Relaxed structures from a DFT study of Mg on Ga's site at the threading edge (a-type) dislocation in GaN (P63mc)

They can include metastable forms and reference structures, such as a clean host or a free molecule. Learned potentials proposed many of the starting structures, and made any amorphous part.

The defect in the dipole's cell (Ga339MgN340, charge -1), relaxed in r2SCAN:
680
Lattice="27.1054 0 -0.0001 1.511 27.6512 -0.0001 0 0 10.3674" pbc="T T T"
Ga 16.189 1.613 -0.001
Ga 22.859 1.603 -0.001
Ga 12.82 1.769 0
Ga 26.247 1.754 0
Ga 2.555 1.933 0
Ga 9.426 1.944 0
Ga 4.121 4.733 0.001
Ga 7.867 4.751 0.002
Ga 19.522 7.015 -0.001
Ga 17.973 9.809 0.003
Ga 21.074 9.774 0.003
Ga 14.91 9.946 0.002
Ga 24.166 9.852 0.003
Ga 27.195 10.046 0.002
Ga 11.895 10.133 0.001
Ga 19.519 12.545 0.004
Ga 22.58 12.567 0.004
Ga 16.496 12.696 0.002
Ga 25.589 12.766 0.002
Ga 13.501 12.9 0.001
Ga 1.445 13.059 0
Ga 10.527 13.126 0
Ga 4.452 13.267 -0.001
Ga 7.514 13.29 -0.001
Ga 21.038 15.258 0.002
Ga 18.053 15.424 0.002
Ga 24.02 15.467 0.002
Ga 15.079 15.667 0.002
Ga 26.981 15.769 0.002
Ga 12.079 15.867 0.002
Ga 2.897 15.976 0.002
Ga 9.048 16.019 0.004
Ga 5.968 16.06 0.003
Ga 19.648 18.095 -0.001
Ga 22.416 18.112 0
Ga 16.734 18.418 0.006
Ga 25.327 18.479 0.006
Ga 13.7 18.608 0.004
Ga 1.271 18.685 0.004
Ga 10.621 18.749 0.004
Ga 4.38 18.798 0.003
Ga 7.507 18.807 0.012
Ga 18.851 21.112 0.002
Ga 23.208 21.134 0
Ga 15.576 21.287 -0.001
Ga 26.498 21.333 -0.001
Ga 12.338 21.445 0.002
Ga 2.655 21.486 0.002
Ga 9.127 21.545 0.01
Ga 5.882 21.562 0.009
Ga 21.031 23.698 0.005
Ga 17.526 23.896 0.004
Ga 24.545 23.914 0.004
Ga 14.142 24.075 0
Ga 27.949 24.099 0
Ga 4.199 24.242 0.002
Ga 10.805 24.226 0.003
Ga 7.506 24.279 0.001
Ga 22.719 26.494 -0.001
Ga 15.94 26.661 0.001
Ga 26.14 26.664 0.002
Ga 2.442 26.842 0.001
Ga 12.553 26.838 0.001
Ga 5.835 26.99 -0.001
Ga 9.175 26.988 -0.001
N 17.978 9.817 1.948
N 21.077 9.78 1.947
N 24.169 9.859 1.946
N 14.907 9.955 1.949
N 11.879 10.143 1.946
N 27.21 10.053 1.944
N 3.033 10.372 1.925
N 8.943 10.416 1.925
N 5.987 10.648 1.902
N 19.526 12.561 1.939
N 22.573 12.582 1.938
N 16.505 12.706 1.944
N 25.58 12.775 1.941
N 13.511 12.915 1.946
N 1.433 13.066 1.938
N 10.537 13.128 1.939
N 4.433 13.285 1.93
N 7.526 13.309 1.93
N 21.037 15.293 1.922
N 18.049 15.429 1.935
N 24.021 15.471 1.933
N 15.087 15.685 1.946
N 26.97 15.782 1.942
N 12.093 15.878 1.944
N 2.881 15.987 1.94
N 5.957 16.048 1.94
N 9.07 16.011 1.94
N 19.573 18.108 1.912
N 22.487 18.125 1.912
N 16.696 18.441 1.943
N 25.361 18.497 1.941
N 13.691 18.62 1.946
N 1.28 18.694 1.944
N 7.512 18.737 1.916
N 4.378 18.8 1.945
N 10.629 18.756 1.946
N 18.593 21.156 1.931
N 23.461 21.176 1.93
N 15.503 21.301 1.95
N 26.568 21.342 1.949
N 5.814 21.596 1.921
N 9.197 21.581 1.921
N 19.521 1.534 1.964
N 16.194 1.591 1.965
N 22.855 1.577 1.965
N 26.245 1.731 1.964
N 12.822 1.751 1.965
N 2.557 1.912 1.968
N 9.424 1.927 1.968
N 5.995 2.09 1.975
N 17.882 4.281 1.96
N 21.164 4.266 1.96
N 24.47 4.338 1.961
N 14.588 4.374 1.962
N 0.728 4.496 1.964
N 11.244 4.536 1.965
N 4.166 4.707 1.973
N 7.819 4.727 1.974
N 19.524 7.011 1.955
N 22.732 7.032 1.955
N 16.323 7.076 1.956
N 25.954 7.145 1.955
N 13.122 7.213 1.957
N 2.091 7.359 1.953
N 9.893 7.412 1.954
N 5.212 7.794 1.953
N 6.78 7.805 1.954
N 12.343 21.449 1.952
N 2.65 21.485 1.951
N 21.031 23.641 1.981
N 17.517 23.887 1.969
N 24.553 23.902 1.968
N 14.145 24.067 1.961
N 27.947 24.085 1.96
N 4.179 24.247 1.96
N 10.826 24.234 1.96
N 7.507 24.272 1.96
N 19.352 26.464 1.97
N 22.712 26.464 1.97
N 15.944 26.641 1.966
N 26.136 26.64 1.965
N 2.433 26.823 1.964
N 12.563 26.824 1.964
N 5.829 26.973 1.966
N 9.181 26.973 1.967
Ga 19.916 19.934 2.497
Ga 22.141 19.95 2.495
Ga 17.85 0.674 2.591
Ga 21.192 0.673 2.591
Ga 14.472 0.828 2.593
Ga 24.584 0.824 2.593
Ga 0.885 1.003 2.594
Ga 11.087 1.007 2.594
Ga 4.308 1.169 2.592
Ga 7.68 1.17 2.592
Ga 16.217 3.439 2.592
Ga 19.52 3.381 2.592
Ga 22.83 3.423 2.592
Ga 12.882 3.59 2.593
Ga 26.184 3.566 2.593
Ga 2.482 3.75 2.597
Ga 9.499 3.768 2.597
Ga 5.995 3.965 2.598
Ga 17.908 6.124 2.593
Ga 21.134 6.108 2.593
Ga 14.686 6.218 2.593
Ga 24.373 6.177 2.592
Ga 0.528 6.331 2.592
Ga 11.449 6.378 2.592
Ga 3.818 6.53 2.593
Ga 8.175 6.552 2.594
Ga 19.519 8.849 2.596
Ga 16.401 8.918 2.596
Ga 22.65 8.869 2.596
Ga 25.757 8.981 2.597
Ga 13.324 9.057 2.597
Ga 1.7 9.185 2.598
Ga 10.291 9.247 2.598
Ga 4.611 9.552 2.591
Ga 7.378 9.57 2.591
Ga 17.979 11.65 2.596
Ga 21.057 11.609 2.595
Ga 24.132 11.691 2.596
Ga 14.945 11.8 2.596
Ga 27.152 11.896 2.594
Ga 11.947 11.997 2.594
Ga 3.006 12.195 2.593
Ga 8.973 12.241 2.592
Ga 5.987 12.407 2.591
Ga 19.512 14.378 2.593
Ga 22.575 14.399 2.593
Ga 16.499 14.54 2.594
Ga 25.583 14.607 2.592
Ga 13.525 14.768 2.593
Ga 1.438 14.9 2.593
Ga 10.533 14.965 2.592
Ga 4.443 15.093 2.594
Ga 7.507 15.122 2.589
Ga 21.037 17.09 2.578
Ga 18.057 17.248 2.589
Ga 24.015 17.289 2.589
Ga 15.13 17.533 2.594
Ga 26.938 17.619 2.593
Ga 12.111 17.722 2.591
Ga 2.866 17.817 2.591
Ga 5.965 17.888 2.581
Ga 9.042 17.854 2.582
Ga 16.987 20.264 2.589
Ga 25.078 20.313 2.589
Ga 13.866 20.454 2.587
Ga 28.215 20.518 2.588
Ga 4.307 20.643 2.578
Ga 10.691 20.603 2.578
Mg 7.503 20.656 2.568
Ga 19.16 22.914 2.593
Ga 22.905 22.932 2.592
Ga 15.763 23.12 2.585
Ga 26.316 23.157 2.585
Ga 2.561 23.311 2.584
Ga 12.433 23.279 2.583
Ga 5.85 23.374 2.579
Ga 9.157 23.361 2.579
Ga 21.031 25.545 2.588
Ga 17.599 25.72 2.591
Ga 24.471 25.731 2.591
Ga 14.206 25.897 2.591
Ga 27.884 25.912 2.591
Ga 4.162 26.069 2.592
Ga 7.506 26.103 2.589
Ga 10.841 26.058 2.591
N 17.912 6.128 4.546
N 21.128 6.114 4.546
N 14.711 6.217 4.546
N 24.348 6.182 4.545
N 0.446 6.323 4.542
N 11.535 6.364 4.543
N 3.56 6.489 4.522
N 8.438 6.51 4.523
N 19.516 8.843 4.54
N 16.404 8.906 4.54
N 22.643 8.863 4.539
N 13.342 9.041 4.539
N 25.741 8.968 4.537
N 1.661 9.165 4.533
N 10.334 9.222 4.534
N 4.538 9.536 4.503
N 7.454 9.553 4.504
N 17.969 11.632 4.535
N 21.056 11.595 4.535
N 24.14 11.673 4.534
N 14.939 11.782 4.537
N 27.157 11.88 4.534
N 11.944 11.975 4.537
N 3.002 12.189 4.525
N 8.979 12.232 4.525
N 5.989 12.368 4.512
N 19.5 14.349 4.525
N 22.588 14.37 4.524
N 16.495 14.526 4.533
N 25.589 14.595 4.531
N 13.519 14.745 4.538
N 1.442 14.887 4.532
N 10.526 14.953 4.534
N 4.45 15.077 4.529
N 7.5 15.099 4.526
N 21.038 17.013 4.495
N 18.085 17.244 4.519
N 23.99 17.287 4.518
N 15.151 17.517 4.539
N 26.918 17.609 4.536
N 12.124 17.706 4.538
N 2.853 17.803 4.535
N 9.051 17.843 4.535
N 5.948 17.88 4.534
N 20.246 19.857 4.546
N 21.814 19.868 4.545
N 17.138 20.251 4.547
N 24.93 20.304 4.545
N 13.913 20.45 4.548
N 28.17 20.519 4.547
N 4.287 20.635 4.543
N 10.709 20.591 4.544
N 2.55 23.332 4.55
N 5.857 23.405 4.549
N 9.149 23.391 4.549
N 17.847 0.699 4.559
N 21.195 0.699 4.558
N 14.473 0.852 4.557
N 24.582 0.854 4.556
N 0.883 1.032 4.559
N 11.088 1.031 4.559
N 4.312 1.207 4.563
N 7.676 1.206 4.563
N 19.519 3.398 4.553
N 22.827 3.443 4.553
N 16.218 3.455 4.553
N 12.89 3.604 4.554
N 26.175 3.586 4.554
N 2.468 3.766 4.561
N 9.514 3.781 4.562
N 5.995 4.028 4.574
N 7.502 20.657 4.617
N 19.21 22.939 4.565
N 22.857 22.959 4.564
N 15.787 23.13 4.556
N 26.293 23.171 4.555
N 12.444 23.295 4.551
N 21.032 25.579 4.565
N 17.606 25.741 4.559
N 24.465 25.757 4.559
N 14.211 25.921 4.556
N 27.879 25.941 4.556
N 4.166 26.097 4.558
N 7.505 26.137 4.554
N 10.837 26.083 4.558
Ga 4.885 7.713 5.087
Ga 7.111 7.729 5.088
Ga 16.189 1.613 5.183
Ga 19.52 1.554 5.182
Ga 22.859 1.603 5.183
Ga 12.82 1.769 5.184
Ga 26.247 1.753 5.184
Ga 2.555 1.932 5.184
Ga 9.426 1.944 5.184
Ga 5.995 2.118 5.181
Ga 17.882 4.293 5.182
Ga 21.162 4.281 5.182
Ga 14.592 4.386 5.181
Ga 24.465 4.354 5.181
Ga 0.71 4.508 5.179
Ga 11.263 4.545 5.178
Ga 4.121 4.733 5.185
Ga 7.867 4.751 5.186
Ga 19.522 7.015 5.183
Ga 22.719 7.036 5.183
Ga 16.334 7.077 5.182
Ga 25.91 7.146 5.181
Ga 13.166 7.211 5.18
Ga 1.946 7.351 5.181
Ga 10.042 7.402 5.181
Ga 17.973 9.809 5.187
Ga 21.074 9.774 5.187
Ga 14.91 9.947 5.186
Ga 24.166 9.852 5.187
Ga 27.195 10.046 5.186
Ga 11.895 10.133 5.185
Ga 3.013 10.375 5.18
Ga 8.968 10.417 5.18
Ga 5.99 10.575 5.168
Ga 19.519 12.545 5.188
Ga 22.58 12.567 5.188
Ga 16.496 12.696 5.186
Ga 25.589 12.766 5.185
Ga 13.501 12.9 5.185
Ga 1.445 13.059 5.184
Ga 10.526 13.126 5.184
Ga 4.452 13.267 5.183
Ga 7.514 13.29 5.181
Ga 21.038 15.258 5.186
Ga 18.053 15.424 5.186
Ga 24.02 15.467 5.186
Ga 15.079 15.667 5.186
Ga 26.981 15.769 5.185
Ga 12.079 15.867 5.185
Ga 2.897 15.976 5.185
Ga 9.046 16.021 5.181
Ga 5.97 16.061 5.18
Ga 19.648 18.095 5.183
Ga 22.416 18.112 5.183
Ga 16.734 18.418 5.19
Ga 25.327 18.478 5.189
Ga 13.7 18.608 5.187
Ga 1.272 18.685 5.187
Ga 4.382 18.8 5.176
Ga 7.507 18.834 5.183
Ga 10.619 18.751 5.177
Ga 18.851 21.112 5.186
Ga 23.208 21.134 5.184
Ga 15.576 21.287 5.183
Ga 26.498 21.333 5.183
Ga 12.336 21.446 5.179
Ga 2.657 21.487 5.179
Ga 5.906 21.549 5.183
Ga 9.102 21.534 5.184
Ga 21.031 23.698 5.189
Ga 17.526 23.896 5.188
Ga 24.545 23.914 5.188
Ga 14.141 24.075 5.182
Ga 27.95 24.099 5.183
Ga 4.2 24.239 5.179
Ga 10.805 24.224 5.179
Ga 7.506 24.277 5.174
Ga 19.345 26.492 5.182
Ga 22.719 26.494 5.183
Ga 15.94 26.661 5.185
Ga 26.14 26.664 5.185
Ga 2.442 26.841 5.185
Ga 12.553 26.837 5.184
Ga 5.835 26.989 5.182
Ga 9.175 26.988 5.182
N 19.521 1.534 7.148
N 16.194 1.59 7.149
N 22.856 1.576 7.149
N 12.82 1.748 7.149
N 26.247 1.728 7.148
N 17.882 4.28 7.144
N 21.164 4.266 7.144
N 24.471 4.337 7.145
N 14.588 4.373 7.146
N 0.729 4.495 7.148
N 11.244 4.536 7.149
N 19.524 7.011 7.138
N 22.733 7.032 7.139
N 16.323 7.076 7.139
N 25.954 7.145 7.139
N 13.121 7.213 7.141
N 2.091 7.36 7.137
N 9.893 7.413 7.138
N 5.212 7.795 7.136
N 6.781 7.806 7.137
N 17.977 9.817 7.132
N 21.077 9.78 7.131
N 24.17 9.859 7.13
N 14.907 9.956 7.133
N 11.878 10.145 7.13
N 27.21 10.053 7.128
N 3.034 10.374 7.109
N 8.943 10.418 7.109
N 5.987 10.649 7.086
N 19.526 12.561 7.123
N 22.573 12.582 7.122
N 16.504 12.706 7.127
N 25.581 12.775 7.125
N 13.51 12.916 7.13
N 1.434 13.066 7.122
N 10.534 13.134 7.123
N 4.436 13.291 7.114
N 7.526 13.313 7.114
N 21.037 15.293 7.106
N 18.048 15.429 7.118
N 24.022 15.472 7.117
N 15.085 15.686 7.13
N 26.972 15.783 7.126
N 12.09 15.88 7.127
N 2.884 15.989 7.123
N 9.059 16.027 7.121
N 5.968 16.064 7.12
N 19.573 18.109 7.096
N 22.487 18.125 7.095
N 16.695 18.441 7.127
N 25.363 18.498 7.125
N 13.687 18.622 7.129
N 1.283 18.695 7.127
N 4.38 18.8 7.122
N 7.51 18.812 7.138
N 10.626 18.757 7.123
N 18.59 21.155 7.115
N 23.463 21.176 7.114
N 15.496 21.301 7.134
N 26.575 21.342 7.133
N 12.323 21.449 7.133
N 2.671 21.485 7.132
N 9.124 21.542 7.148
N 5.889 21.556 7.147
N 14.14 24.064 7.144
N 27.951 24.082 7.144
N 4.192 24.227 7.141
N 10.814 24.215 7.141
N 7.507 24.271 7.137
N 15.943 26.639 7.15
N 26.137 26.638 7.149
N 2.438 26.816 7.148
N 12.558 26.818 7.148
N 5.83 26.969 7.15
N 2.558 1.911 7.151
N 9.423 1.926 7.152
N 5.994 2.088 7.158
N 4.167 4.707 7.157
N 7.819 4.726 7.158
N 21.031 23.641 7.165
N 17.516 23.887 7.153
N 24.554 23.901 7.152
N 19.351 26.463 7.154
N 22.713 26.463 7.154
N 9.181 26.969 7.15
Ga 19.916 19.935 7.68
Ga 22.142 19.951 7.678
Ga 17.85 0.674 7.775
Ga 21.192 0.672 7.775
Ga 14.472 0.827 7.776
Ga 24.585 0.823 7.776
Ga 0.887 0.999 7.778
Ga 11.085 1.003 7.778
Ga 4.308 1.167 7.776
Ga 7.68 1.169 7.776
Ga 16.217 3.438 7.776
Ga 19.52 3.381 7.776
Ga 22.83 3.423 7.775
Ga 12.881 3.588 7.776
Ga 26.185 3.564 7.777
Ga 2.483 3.749 7.781
Ga 9.499 3.767 7.781
Ga 5.995 3.964 7.782
Ga 17.908 6.124 7.777
Ga 21.135 6.108 7.777
Ga 14.685 6.217 7.776
Ga 24.373 6.177 7.776
Ga 0.529 6.331 7.775
Ga 11.449 6.377 7.775
Ga 3.818 6.53 7.777
Ga 8.175 6.552 7.778
Ga 19.519 8.85 7.78
Ga 16.401 8.918 7.78
Ga 22.65 8.869 7.78
Ga 25.757 8.981 7.781
Ga 13.323 9.058 7.78
Ga 1.7 9.186 7.782
Ga 10.291 9.247 7.781
Ga 4.611 9.553 7.775
Ga 7.378 9.571 7.774
Ga 17.978 11.65 7.78
Ga 21.057 11.609 7.779
Ga 24.132 11.691 7.779
Ga 14.944 11.801 7.779
Ga 27.153 11.897 7.777
Ga 11.945 11.999 7.777
Ga 3.008 12.198 7.777
Ga 8.972 12.243 7.776
Ga 5.988 12.408 7.776
Ga 19.511 14.378 7.777
Ga 22.575 14.399 7.777
Ga 16.498 14.541 7.777
Ga 25.584 14.607 7.776
Ga 13.522 14.768 7.777
Ga 1.44 14.901 7.777
Ga 10.528 14.971 7.775
Ga 4.448 15.1 7.777
Ga 7.507 15.123 7.776
Ga 21.036 17.09 7.761
Ga 18.056 17.249 7.773
Ga 24.015 17.29 7.773
Ga 15.128 17.534 7.777
Ga 26.939 17.621 7.777
Ga 12.111 17.722 7.775
Ga 2.866 17.816 7.776
Ga 5.953 17.891 7.774
Ga 9.052 17.857 7.773
Ga 16.983 20.264 7.773
Ga 25.081 20.313 7.772
Ga 13.858 20.455 7.77
Ga 28.223 20.52 7.771
Ga 4.307 20.628 7.771
Ga 7.504 20.65 7.772
Ga 10.692 20.588 7.771
Ga 19.159 22.914 7.777
Ga 22.906 22.931 7.776
Ga 15.761 23.12 7.769
Ga 26.318 23.156 7.769
Ga 2.564 23.31 7.771
Ga 12.431 23.277 7.771
Ga 5.864 23.383 7.772
Ga 9.145 23.37 7.772
Ga 21.031 25.545 7.772
Ga 17.599 25.719 7.775
Ga 24.472 25.731 7.775
Ga 14.205 25.895 7.775
Ga 27.885 25.91 7.775
Ga 10.837 26.049 7.774
Ga 4.166 26.06 7.774
Ga 7.506 26.104 7.774
N 17.847 0.699 9.742
N 21.195 0.699 9.742
N 14.473 0.852 9.74
N 24.582 0.853 9.74
N 0.883 1.032 9.742
N 11.088 1.031 9.742
N 4.311 1.207 9.746
N 7.676 1.207 9.747
N 19.519 3.398 9.737
N 22.827 3.443 9.736
N 16.218 3.455 9.737
N 12.89 3.604 9.738
N 26.175 3.586 9.737
N 2.468 3.766 9.745
N 9.514 3.781 9.746
N 17.912 6.128 9.73
N 21.128 6.114 9.73
N 14.711 6.217 9.729
N 24.348 6.182 9.729
N 0.446 6.323 9.725
N 11.534 6.364 9.726
N 3.56 6.489 9.706
N 8.438 6.51 9.707
N 19.516 8.843 9.724
N 16.404 8.906 9.724
N 22.643 8.863 9.723
N 13.342 9.041 9.722
N 25.741 8.968 9.721
N 1.661 9.165 9.716
N 10.333 9.222 9.718
N 4.538 9.536 9.687
N 7.454 9.553 9.687
N 17.969 11.632 9.719
N 21.056 11.595 9.718
N 24.14 11.673 9.717
N 14.939 11.782 9.721
N 27.157 11.88 9.718
N 11.944 11.976 9.72
N 3.002 12.189 9.708
N 8.979 12.232 9.708
N 5.989 12.368 9.696
N 19.5 14.349 9.708
N 22.588 14.37 9.708
N 16.495 14.526 9.716
N 25.589 14.595 9.714
N 13.519 14.745 9.721
N 1.443 14.886 9.716
N 10.525 14.953 9.716
N 4.451 15.078 9.71
N 7.5 15.101 9.711
N 21.038 17.013 9.678
N 18.085 17.244 9.702
N 23.99 17.287 9.701
N 15.151 17.517 9.722
N 26.918 17.609 9.72
N 12.124 17.706 9.722
N 2.852 17.803 9.719
N 9.058 17.841 9.711
N 5.941 17.878 9.711
N 20.246 19.857 9.73
N 21.814 19.868 9.728
N 17.138 20.251 9.73
N 24.93 20.303 9.728
N 13.913 20.45 9.73
N 28.17 20.52 9.728
N 4.28 20.629 9.719
N 10.716 20.584 9.72
N 7.502 20.656 9.732
N 19.21 22.939 9.749
N 22.857 22.959 9.747
N 15.787 23.13 9.74
N 26.293 23.171 9.738
N 2.551 23.331 9.735
N 12.443 23.294 9.736
N 5.859 23.413 9.726
N 9.147 23.398 9.726
N 21.032 25.579 9.749
N 17.606 25.741 9.743
N 24.465 25.757 9.742
N 14.21 25.921 9.74
N 27.879 25.941 9.739
N 4.165 26.096 9.739
N 7.505 26.138 9.738
N 10.837 26.082 9.739
N 5.995 4.028 9.758
Ga 4.885 7.713 10.27
Ga 7.111 7.729 10.271
Ga 19.52 1.554 10.366
Ga 5.995 2.118 10.365
Ga 17.882 4.293 10.366
Ga 21.162 4.281 10.366
Ga 14.592 4.386 10.364
Ga 24.465 4.354 10.364
Ga 0.71 4.508 10.362
Ga 11.263 4.545 10.362
Ga 22.72 7.036 10.366
Ga 16.334 7.077 10.366
Ga 25.91 7.146 10.364
Ga 13.167 7.211 10.364
Ga 1.946 7.351 10.364
Ga 10.042 7.402 10.364
Ga 3.013 10.375 10.364
Ga 8.968 10.418 10.364
Ga 5.99 10.575 10.352
Ga 19.345 26.492 10.366
